Relaxed structures from a DFT study of atomic H adsorbed on Al-terminated RuAl(100) precovered with 22.3 Ru per nm²

They can include metastable forms and reference structures, such as a clean host or a free molecule. Learned potentials proposed many of the starting structures, and made any amorphous part.

A slab (Al48HRu60, net moment 10.3 μB), relaxed in rev-vdW-DF2 with the first 48 atoms held:
109
Lattice="10.7907 0 0 -4.1503 9.9606 0 0 0 27.5" pbc="T T F"
Al 0 0 6
Al 4.15 0.83 6
Al 8.3 1.66 6
Al 1.66 2.49 6
Al 5.81 3.32 6
Al -0.83 4.15 6
Al 3.32 4.98 6
Al 7.471 5.81 6
Al 0.83 6.64 6
Al 4.98 7.471 6
Al -1.66 8.3 6
Al 2.49 9.131 6
Ru 2.075 0.415 7.496
Ru 6.225 1.245 7.496
Ru -0.415 2.075 7.496
Ru 3.735 2.905 7.496
Ru 7.886 3.735 7.496
Ru 1.245 4.565 7.496
Ru 5.395 5.395 7.496
Ru -1.245 6.225 7.496
Ru 2.905 7.056 7.496
Ru 7.055 7.886 7.496
Ru 0.415 8.716 7.496
Ru 4.565 9.546 7.496
Al 0 0 8.993
Al 4.15 0.83 8.993
Al 8.3 1.66 8.993
Al 1.66 2.49 8.993
Al 5.81 3.32 8.993
Al -0.83 4.15 8.993
Al 3.32 4.98 8.993
Al 7.471 5.81 8.993
Al 0.83 6.64 8.993
Al 4.98 7.471 8.993
Al -1.66 8.3 8.993
Al 2.49 9.131 8.993
Ru 2.075 0.415 10.489
Ru 6.225 1.245 10.489
Ru -0.415 2.075 10.489
Ru 3.735 2.905 10.489
Ru 7.886 3.735 10.489
Ru 1.245 4.565 10.489
Ru 5.395 5.395 10.489
Ru -1.245 6.225 10.489
Ru 2.905 7.056 10.489
Ru 7.055 7.886 10.489
Ru 0.415 8.716 10.489
Ru 4.565 9.546 10.489
Al 10.784 0.001 11.971
Al 4.153 0.833 11.971
Al 8.301 1.656 11.973
Al 1.659 2.494 11.972
Al 5.809 3.317 11.971
Al -0.824 4.149 11.971
Al 3.316 4.979 11.972
Al 7.472 5.812 11.969
Al 0.833 6.635 11.971
Al 4.977 7.476 11.971
Al -1.661 8.298 11.969
Al 2.494 9.132 11.973
Ru 2.072 0.418 13.474
Ru 6.227 1.244 13.492
Ru -0.415 2.075 13.492
Ru 3.734 2.906 13.49
Ru 7.889 3.732 13.476
Ru 1.251 4.562 13.499
Ru 5.391 5.397 13.474
Ru -1.239 6.221 13.48
Ru 2.905 7.056 13.492
Ru 7.049 7.89 13.478
Ru 0.42 8.713 13.476
Ru 4.559 9.55 13.499
Al 0.003 0.008 14.904
Al 4.141 0.818 14.894
Al 8.298 1.677 14.916
Al 1.663 2.473 14.913
Al 5.818 3.333 14.894
Al -0.832 4.143 14.906
Al 3.337 4.984 14.913
Al 7.463 5.801 14.874
Al 0.836 6.645 14.906
Al 4.974 7.465 14.904
Al -1.654 8.311 14.874
Al 2.473 9.126 14.916
Ru 6.196 1.264 16.538
Ru 3.762 2.888 16.537
Ru 1.266 4.551 16.543
Ru -1.271 6.242 16.486
Ru 7.078 7.87 16.485
Ru 4.549 9.556 16.543
Ru 2.086 0.37 16.567
Ru -0.412 2.073 16.581
Ru 7.872 3.783 16.569
Ru 5.441 5.403 16.567
Ru 2.908 7.053 16.581
Ru 0.365 8.709 16.569
Ru 4.154 0.84 18.039
Ru 8.268 1.673 18.001
Ru 1.696 2.476 18.006
Ru 5.802 3.313 18.039
Ru -0.815 4.19 17.998
Ru 3.347 4.952 18.006
Ru 0.799 6.611 17.998
Ru 5.013 7.499 18.002
Ru 2.466 9.156 18.001
Ru 6.627 9.919 18.002
Ru 7.537 5.916 18.078
Ru -1.732 8.198 18.078
H -2.493 7.057 19.285

A slab (Al48HRu60, net moment 4.8 μB), relaxed in rev-vdW-DF2 with the first 48 atoms held:
109
Lattice="10.7907 0 0 -4.1503 9.9606 0 0 0 27.5" pbc="T T F"
Al 0 0 6
Al 4.15 0.83 6
Al 8.3 1.66 6
Al 1.66 2.49 6
Al 5.81 3.32 6
Al -0.83 4.15 6
Al 3.32 4.98 6
Al 7.471 5.81 6
Al 0.83 6.64 6
Al 4.98 7.471 6
Al -1.66 8.3 6
Al 2.49 9.131 6
Ru 2.075 0.415 7.496
Ru 6.225 1.245 7.496
Ru -0.415 2.075 7.496
Ru 3.735 2.905 7.496
Ru 7.886 3.735 7.496
Ru 1.245 4.565 7.496
Ru 5.395 5.395 7.496
Ru -1.245 6.225 7.496
Ru 2.905 7.056 7.496
Ru 7.055 7.886 7.496
Ru 0.415 8.716 7.496
Ru 4.565 9.546 7.496
Al 0 0 8.993
Al 4.15 0.83 8.993
Al 8.3 1.66 8.993
Al 1.66 2.49 8.993
Al 5.81 3.32 8.993
Al -0.83 4.15 8.993
Al 3.32 4.98 8.993
Al 7.471 5.81 8.993
Al 0.83 6.64 8.993
Al 4.98 7.471 8.993
Al -1.66 8.3 8.993
Al 2.49 9.131 8.993
Ru 2.075 0.415 10.489
Ru 6.225 1.245 10.489
Ru -0.415 2.075 10.489
Ru 3.735 2.905 10.489
Ru 7.886 3.735 10.489
Ru 1.245 4.565 10.489
Ru 5.395 5.395 10.489
Ru -1.245 6.225 10.489
Ru 2.905 7.056 10.489
Ru 7.055 7.886 10.489
Ru 0.415 8.716 10.489
Ru 4.565 9.546 10.489
Al 10.767 0.015 11.963
Al 4.173 0.815 11.962
Al 8.301 1.66 11.986
Al 1.637 2.505 11.962
Al 5.834 3.304 11.963
Al -0.83 4.15 11.984
Al 3.296 4.996 11.963
Al 7.494 5.795 11.962
Al 0.83 6.64 11.986
Al 4.958 7.486 11.962
Al -1.637 8.285 11.963
Al 2.49 9.131 11.984
Ru 2.075 0.414 13.422
Ru 3.734 2.904 13.419
Ru 5.396 5.396 13.419
Ru 7.056 7.886 13.422
Ru 6.239 1.234 13.523
Ru -0.428 2.085 13.522
Ru 7.901 3.726 13.523
Ru 1.229 4.574 13.523
Ru -1.232 6.216 13.522
Ru 2.891 7.066 13.523
Ru 0.429 8.708 13.522
Ru 4.551 9.554 13.522
Al 4.115 0.852 14.835
Al 1.694 2.466 14.835
Al 5.776 3.343 14.827
Al 3.354 4.958 14.827
Al 7.437 5.834 14.835
Al 5.016 7.449 14.835
Al -1.691 8.321 14.838
Al -4.119 9.94 14.838
Al 8.305 1.657 14.978
Al -0.83 4.15 14.982
Al 0.826 6.643 14.978
Al 2.49 9.131 14.982
Ru 2.072 0.411 16.5
Ru 3.741 2.915 16.502
Ru 5.389 5.386 16.503
Ru 7.059 7.89 16.5
Ru 6.018 1.39 16.563
Ru -0.207 1.933 16.574
Ru 7.671 3.871 16.564
Ru 1.459 4.43 16.563
Ru -1.453 6.367 16.574
Ru 3.113 6.91 16.563
Ru 0.204 8.854 16.574
Ru 4.776 9.408 16.574
Ru 8.296 1.662 17.605
Ru -0.83 4.15 17.599
Ru 0.835 6.638 17.605
Ru 2.49 9.131 17.598
Ru 4.037 0.932 18.087
Ru 1.797 2.425 18.087
Ru 5.683 3.405 18.102
Ru 3.448 4.895 18.102
Ru 7.334 5.876 18.087
Ru 5.094 7.369 18.087
Ru -1.815 8.404 18.111
Ru -3.995 9.857 18.112
H -2.903 9.129 19.385

A slab (Al48HRu60, net moment 10.4 μB), relaxed in rev-vdW-DF2 with the first 48 atoms held:
109
Lattice="10.7907 0 0 -4.1503 9.9606 0 0 0 27.5" pbc="T T F"
Al 0 0 6
Al 4.15 0.83 6
Al 8.3 1.66 6
Al 1.66 2.49 6
Al 5.81 3.32 6
Al -0.83 4.15 6
Al 3.32 4.98 6
Al 7.471 5.81 6
Al 0.83 6.64 6
Al 4.98 7.471 6
Al -1.66 8.3 6
Al 2.49 9.131 6
Ru 2.075 0.415 7.496
Ru 6.225 1.245 7.496
Ru -0.415 2.075 7.496
Ru 3.735 2.905 7.496
Ru 7.886 3.735 7.496
Ru 1.245 4.565 7.496
Ru 5.395 5.395 7.496
Ru -1.245 6.225 7.496
Ru 2.905 7.056 7.496
Ru 7.055 7.886 7.496
Ru 0.415 8.716 7.496
Ru 4.565 9.546 7.496
Al 0 0 8.993
Al 4.15 0.83 8.993
Al 8.3 1.66 8.993
Al 1.66 2.49 8.993
Al 5.81 3.32 8.993
Al -0.83 4.15 8.993
Al 3.32 4.98 8.993
Al 7.471 5.81 8.993
Al 0.83 6.64 8.993
Al 4.98 7.471 8.993
Al -1.66 8.3 8.993
Al 2.49 9.131 8.993
Ru 2.075 0.415 10.489
Ru 6.225 1.245 10.489
Ru -0.415 2.075 10.489
Ru 3.735 2.905 10.489
Ru 7.886 3.735 10.489
Ru 1.245 4.565 10.489
Ru 5.395 5.395 10.489
Ru -1.245 6.225 10.489
Ru 2.905 7.056 10.489
Ru 7.055 7.886 10.489
Ru 0.415 8.716 10.489
Ru 4.565 9.546 10.489
Al 0 0 11.972
Al 4.15 0.831 11.972
Al 8.3 1.66 11.972
Al 1.66 2.489 11.972
Al 5.81 3.32 11.972
Al -0.831 4.149 11.972
Al 3.321 4.98 11.971
Al 7.469 5.81 11.972
Al 0.83 6.64 11.971
Al 4.981 7.471 11.972
Al -1.661 8.301 11.971
Al 2.491 9.131 11.972
Ru 2.074 0.414 13.487
Ru 6.226 1.246 13.487
Ru -0.416 2.074 13.487
Ru 3.736 2.906 13.487
Ru 7.885 3.734 13.487
Ru 1.246 4.564 13.483
Ru 5.395 5.394 13.487
Ru -1.246 6.226 13.482
Ru 2.906 7.055 13.483
Ru 7.055 7.886 13.487
Ru 0.414 8.716 13.483
Ru 4.566 9.546 13.487
Al 10.789 0.001 14.909
Al 4.15 0.831 14.902
Al 8.301 1.66 14.907
Al 1.66 2.489 14.902
Al 5.812 3.319 14.908
Al -0.829 4.152 14.899
Al 3.319 4.981 14.902
Al 7.469 5.809 14.902
Al 0.83 6.64 14.898
Al 4.981 7.471 14.902
Al -1.659 8.3 14.902
Al 2.489 9.129 14.899
Ru 1.244 4.561 16.542
Ru -1.25 6.223 16.541
Ru 2.909 7.057 16.543
Ru 0.415 8.72 16.542
Ru 2.081 0.412 16.552
Ru 6.224 1.232 16.552
Ru -0.414 2.089 16.553
Ru 3.729 2.907 16.551
Ru 7.897 3.741 16.553
Ru 5.391 5.4 16.552
Ru 7.059 7.881 16.552
Ru 4.553 9.539 16.552
Ru 10.786 0.003 18.009
Ru 4.149 0.837 18.024
Ru 8.3 1.66 18.017
Ru 1.662 2.483 18.024
Ru 5.814 3.317 18.009
Ru -0.823 4.161 18.036
Ru 3.313 4.984 18.028
Ru 7.463 5.809 18.024
Ru 0.828 6.639 18
Ru 4.987 7.472 18.024
Ru -1.654 8.295 18.028
Ru 2.483 9.121 18.035
H 0.824 6.638 19.62

A slab (Al48HRu60, net moment 3.6 μB), relaxed in rev-vdW-DF2 with the first 48 atoms held:
109
Lattice="10.7907 0 0 -4.1503 9.9606 0 0 0 27.5" pbc="T T F"
Al 0 0 6
Al 4.15 0.83 6
Al 8.3 1.66 6
Al 1.66 2.49 6
Al 5.81 3.32 6
Al -0.83 4.15 6
Al 3.32 4.98 6
Al 7.471 5.81 6
Al 0.83 6.64 6
Al 4.98 7.471 6
Al -1.66 8.3 6
Al 2.49 9.131 6
Ru 2.075 0.415 7.496
Ru 6.225 1.245 7.496
Ru -0.415 2.075 7.496
Ru 3.735 2.905 7.496
Ru 7.886 3.735 7.496
Ru 1.245 4.565 7.496
Ru 5.395 5.395 7.496
Ru -1.245 6.225 7.496
Ru 2.905 7.056 7.496
Ru 7.055 7.886 7.496
Ru 0.415 8.716 7.496
Ru 4.565 9.546 7.496
Al 0 0 8.993
Al 4.15 0.83 8.993
Al 8.3 1.66 8.993
Al 1.66 2.49 8.993
Al 5.81 3.32 8.993
Al -0.83 4.15 8.993
Al 3.32 4.98 8.993
Al 7.471 5.81 8.993
Al 0.83 6.64 8.993
Al 4.98 7.471 8.993
Al -1.66 8.3 8.993
Al 2.49 9.131 8.993
Ru 2.075 0.415 10.489
Ru 6.225 1.245 10.489
Ru -0.415 2.075 10.489
Ru 3.735 2.905 10.489
Ru 7.886 3.735 10.489
Ru 1.245 4.565 10.489
Ru 5.395 5.395 10.489
Ru -1.245 6.225 10.489
Ru 2.905 7.056 10.489
Ru 7.055 7.886 10.489
Ru 0.415 8.716 10.489
Ru 4.565 9.546 10.489
Al 2.507 9.121 11.942
Al 4.107 0.861 11.952
Al 8.322 1.651 11.965
Al 1.642 2.503 11.993
Al 5.795 3.343 11.966
Al -0.8 4.13 11.989
Al 3.326 4.982 11.986
Al 7.473 5.809 11.968
Al 0.846 6.623 11.964
Al 4.997 7.46 11.974
Al -1.69 8.305 11.965
Al 6.638 9.954 11.986
Ru 6.191 1.252 13.4
Ru 0.393 8.746 13.394
Ru 2.034 0.438 13.512
Ru 3.7 2.933 13.516
Ru 7.908 3.726 13.462
Ru 5.427 5.399 13.525
Ru -1.228 6.211 13.463
Ru 2.938 7.057 13.484
Ru 7.062 7.854 13.524
Ru 4.574 9.516 13.49
Ru -0.414 2.053 13.56
Ru 1.265 4.574 13.559
Al 4.113 0.851 14.842
Al 8.221 1.623 14.799
Al 5.818 3.283 14.835
Al 0.841 6.737 14.791
Al -1.626 8.316 14.831
Al 2.425 9.164 14.768
Al -0.829 4.151 14.944
Al 7.579 5.737 14.906
Al 1.621 2.518 14.999
Al 3.398 5.038 14.957
Al 5.008 7.446 14.96
Al 6.616 9.865 14.957
Ru 6.142 1.211 16.463
Ru 7.796 3.473 16.548
Ru -1.027 6.428 16.534
Ru 2.703 7.313 16.546
Ru 0.394 8.807 16.467
Ru 4.252 9.621 16.517
Ru 2.085 0.325 16.587
Ru -0.716 1.849 16.58
Ru 3.83 2.925 16.572
Ru 1.329 4.946 16.571
Ru 5.694 5.197 16.606
Ru 7.35 7.686 16.599
Ru 5.006 7.449 17.528
Ru 1.506 2.609 17.575
Ru -0.742 4.099 17.568
Ru 3.491 5.215 17.734
Ru 6.481 9.701 17.737
Ru 7.824 5.584 17.946
Ru 4.141 0.843 18.021
Ru 5.83 3.125 18.11
Ru -1.462 8.338 18.118
Ru 7.992 1.466 18.191
Ru 0.833 6.992 18.207
Ru 2.294 9.278 18.17
H 7.196 0.448 19.432

A slab (Al48Ru60, net moment 3.1 μB), relaxed in rev-vdW-DF2 with the first 48 atoms held:
108
Lattice="10.7907 0 0 -4.1503 9.9606 0 0 0 27.5" pbc="T T F"
Al 0 0 6
Al 4.15 0.83 6
Al 8.3 1.66 6
Al 1.66 2.49 6
Al 5.81 3.32 6
Al -0.83 4.15 6
Al 3.32 4.98 6
Al 7.471 5.81 6
Al 0.83 6.64 6
Al 4.98 7.471 6
Al -1.66 8.3 6
Al 2.49 9.131 6
Ru 2.075 0.415 7.496
Ru 6.225 1.245 7.496
Ru -0.415 2.075 7.496
Ru 3.735 2.905 7.496
Ru 7.886 3.735 7.496
Ru 1.245 4.565 7.496
Ru 5.395 5.395 7.496
Ru -1.245 6.225 7.496
Ru 2.905 7.056 7.496
Ru 7.055 7.886 7.496
Ru 0.415 8.716 7.496
Ru 4.565 9.546 7.496
Al 0 0 8.993
Al 4.15 0.83 8.993
Al 8.3 1.66 8.993
Al 1.66 2.49 8.993
Al 5.81 3.32 8.993
Al -0.83 4.15 8.993
Al 3.32 4.98 8.993
Al 7.471 5.81 8.993
Al 0.83 6.64 8.993
Al 4.98 7.471 8.993
Al -1.66 8.3 8.993
Al 2.49 9.131 8.993
Ru 2.075 0.415 10.489
Ru 6.225 1.245 10.489
Ru -0.415 2.075 10.489
Ru 3.735 2.905 10.489
Ru 7.886 3.735 10.489
Ru 1.245 4.565 10.489
Ru 5.395 5.395 10.489
Ru -1.245 6.225 10.489
Ru 2.905 7.056 10.489
Ru 7.055 7.886 10.489
Ru 0.415 8.716 10.489
Ru 4.565 9.546 10.489
Al 2.508 9.119 11.942
Al 4.106 0.859 11.95
Al 8.323 1.653 11.964
Al 1.64 2.504 11.991
Al 5.795 3.346 11.966
Al -0.802 4.131 11.99
Al 3.326 4.984 11.986
Al 7.473 5.809 11.97
Al 0.846 6.622 11.964
Al 4.998 7.458 11.975
Al -1.69 8.305 11.966
Al 6.639 9.954 11.986
Ru 6.19 1.252 13.394
Ru 0.395 8.746 13.394
Ru 2.033 0.439 13.509
Ru 3.697 2.935 13.51
Ru 7.904 3.726 13.466
Ru 5.426 5.401 13.528
Ru -1.229 6.212 13.466
Ru 2.94 7.055 13.487
Ru 7.062 7.855 13.528
Ru 4.579 9.514 13.487
Ru -0.416 2.053 13.56
Ru 1.265 4.574 13.561
Al 4.109 0.857 14.832
Al 8.217 1.612 14.79
Al 5.806 3.28 14.832
Al 0.842 6.736 14.79
Al -1.625 8.32 14.832
Al 2.437 9.166 14.762
Al -0.834 4.152 14.941
Al 7.578 5.739 14.913
Al 1.619 2.517 15.001
Al 3.397 5.033 14.961
Al 5.012 7.449 14.968
Al 6.621 9.869 14.962
Ru 6.129 1.21 16.453
Ru 7.778 3.448 16.539
Ru -1.022 6.436 16.538
Ru 2.708 7.316 16.543
Ru 0.409 8.818 16.453
Ru 4.249 9.627 16.543
Ru 2.107 0.329 16.588
Ru -0.737 1.858 16.574
Ru 3.826 2.908 16.588
Ru 1.321 4.946 16.574
Ru 5.688 5.188 16.607
Ru 7.359 7.695 16.608
Ru 5.01 7.45 17.533
Ru 1.491 2.603 17.569
Ru -0.759 4.103 17.554
Ru 3.488 5.22 17.717
Ru 6.483 9.713 17.718
Ru 7.826 5.574 17.925
Ru 4.169 0.817 18.042
Ru 5.852 3.092 18.122
Ru -1.433 8.349 18.123
Ru 7.96 1.506 18.211
Ru 0.841 7.013 18.211
Ru 2.272 9.276 18.153
